Relaxed surfaces of Th3AsSe2 (Immm)

Miller indices refer to the conventional cell with roughly a = 4.2 Å, b = 6.0 Å, c = 12.6 Å. A slab's termination, or an adsorbate's site, needn't be the most stable one. Unless it was free, the lattice is the bulk crystal's, which may come from another functional.

A (010) slab with H added as an adsorbate (As6HSe12Th18), relaxed in RPBE with the first 24 atoms held:
37
Lattice="8.5099 0 0 0 12.7182 0 0 0 21.6117" pbc="T T F"
Se 2.127 2.121 6.34
Se 6.382 2.121 6.34
As 2.127 6.359 6.331
As 6.382 6.359 6.331
Se 2.127 10.597 6.34
Se 6.382 10.597 6.34
Th 0 4.302 6.746
Th 4.255 4.302 6.746
Th 0 8.416 6.746
Th 4.255 8.416 6.746
Th 0 0 6.767
Th 4.255 0 6.767
As 0 0 9.556
As 4.255 0 9.556
Th 2.127 2.101 9.556
Th 6.382 2.101 9.556
Se 0 4.234 9.556
Se 4.255 4.234 9.556
Th 2.127 6.359 9.556
Th 6.382 6.359 9.556
Se 0 8.484 9.556
Se 4.255 8.484 9.556
Th 2.127 10.617 9.556
Th 6.382 10.617 9.556
Th 4.255 0.032 12.347
Th 0 0.001 12.354
Th 0 4.277 12.375
Th 4.255 4.258 12.368
Th 4.255 8.398 12.378
Th 0 8.43 12.578
As 2.144 6.324 12.732
As 6.366 6.324 12.732
Se 2.158 10.621 12.717
Se 6.352 10.621 12.717
Se 2.117 2.112 12.78
Se 6.393 2.112 12.78
H 0 8.704 14.685

A (010) slab with H added as an adsorbate (As6HSe12Th18), relaxed in RPBE with the first 24 atoms held:
37
Lattice="8.5099 0 0 0 12.7182 0 0 0 21.6117" pbc="T T F"
Se 2.127 2.121 6.34
Se 6.382 2.121 6.34
As 2.127 6.359 6.331
As 6.382 6.359 6.331
Se 2.127 10.597 6.34
Se 6.382 10.597 6.34
Th 0 4.302 6.746
Th 4.255 4.302 6.746
Th 0 8.416 6.746
Th 4.255 8.416 6.746
Th 0 0 6.767
Th 4.255 0 6.767
As 0 0 9.556
As 4.255 0 9.556
Th 2.127 2.101 9.556
Th 6.382 2.101 9.556
Se 0 4.234 9.556
Se 4.255 4.234 9.556
Th 2.127 6.359 9.556
Th 6.382 6.359 9.556
Se 0 8.484 9.556
Se 4.255 8.484 9.556
Th 2.127 10.617 9.556
Th 6.382 10.617 9.556
Th 4.511 0 12.43
Th 8.254 0 12.43
Th 0.056 4.362 12.366
Th 4.199 4.362 12.366
Th 0.056 8.356 12.366
Th 4.199 8.356 12.366
Se 6.382 2.349 12.608
Se 6.382 10.369 12.608
Se 2.127 2.044 12.723
As 6.382 6.359 12.744
Se 2.127 10.674 12.723
As 2.127 6.359 12.894
H 6.382 0 13.826

A (010) slab with OH added as an adsorbate (As6HOSe12Th18), relaxed in RPBE with the first 24 atoms held:
38
Lattice="8.5099 0 0 0 12.7182 0 0 0 21.6117" pbc="T T F"
Se 2.127 2.121 6.34
Se 6.382 2.121 6.34
As 2.127 6.359 6.331
As 6.382 6.359 6.331
Se 2.127 10.597 6.34
Se 6.382 10.597 6.34
Th 0 4.302 6.746
Th 4.255 4.302 6.746
Th 0 8.416 6.746
Th 4.255 8.416 6.746
Th 0 0 6.767
Th 4.255 0 6.767
As 0 0 9.556
As 4.255 0 9.556
Th 2.127 2.101 9.556
Th 6.382 2.101 9.556
Se 0 4.234 9.556
Se 4.255 4.234 9.556
Th 2.127 6.359 9.556
Th 6.382 6.359 9.556
Se 0 8.484 9.556
Se 4.255 8.484 9.556
Th 2.127 10.617 9.556
Th 6.382 10.617 9.556
Th 0 12.694 12.349
Th 4.255 12.656 12.343
Th 4.255 4.318 12.367
Th 0 8.447 12.371
Th 4.255 8.474 12.365
Se 2.169 2.076 12.705
Se 6.341 2.076 12.705
Th 0 4.289 12.66
As 2.155 6.405 12.718
As 6.355 6.405 12.718
Se 2.114 10.597 12.802
Se 6.395 10.597 12.802
O 0 4.141 14.778
H 0 4.276 15.733

A (103) slab with H added as an adsorbate (As3HSe6Th9), relaxed in RPBE with the first 12 atoms held:
19
Lattice="5.9917 0 0 -2.9958 9.0096 0 0 0 21.68" pbc="T T F"
Se 2.989 6.317 6.333
Se 2.99 0.292 6.394
As -0.005 3.297 6.389
Th -0.005 0.336 6.81
Th 2.991 3.332 6.783
Th -0.007 6.246 6.817
Th -0.001 2.959 9.6
Se 2.995 2.966 9.572
Se 0.001 5.978 9.608
Th 2.997 5.985 9.58
Th 0 8.977 9.59
As 2.996 8.977 9.59
Th -0.012 5.704 12.409
Th 2.987 8.699 12.384
Th 2.985 2.772 12.566
Se -0.008 8.7 12.739
Se -0.011 2.712 12.776
As 2.984 5.757 12.753
H 2.974 2.539 14.667

A (103) slab with H added as an adsorbate (As3HSe6Th9), relaxed in RPBE with the first 12 atoms held:
19
Lattice="5.9917 0 0 -2.9958 9.0096 0 0 0 21.68" pbc="T T F"
Se 2.989 6.317 6.333
Se 2.99 0.292 6.394
As -0.005 3.297 6.389
Th -0.005 0.336 6.81
Th 2.991 3.332 6.783
Th -0.007 6.246 6.817
Th -0.001 2.959 9.6
Se 2.995 2.966 9.572
Se 0.001 5.978 9.608
Th 2.997 5.985 9.58
Th 0 8.977 9.59
As 2.996 8.977 9.59
Th 2.63 2.698 12.447
Th -0.06 5.712 12.39
Th -2.778 8.812 12.456
Se 0.242 8.663 12.62
Se -0.388 2.796 12.679
As 2.937 5.746 12.769
H 1.456 1.235 13.819

A (103) slab with OH added as an adsorbate (As3HOSe6Th9), relaxed in RPBE with the first 12 atoms held:
20
Lattice="5.9917 0 0 -2.9958 9.0096 0 0 0 21.68" pbc="T T F"
Se 2.989 6.317 6.333
Se 2.99 0.292 6.394
As -0.005 3.297 6.389
Th -0.005 0.336 6.81
Th 2.991 3.332 6.783
Th -0.007 6.246 6.817
Th -0.001 2.959 9.6
Se 2.995 2.966 9.572
Se 0.001 5.978 9.608
Th 2.997 5.985 9.58
Th 0 8.977 9.59
As 2.996 8.977 9.59
Th -0.008 5.7 12.394
Th 2.989 8.695 12.367
Th 2.989 2.785 12.642
Se -0.006 2.709 12.735
Se -0.005 8.688 12.731
As 2.988 5.774 12.757
O 2.994 2.67 14.764
H 2.995 2.734 15.726
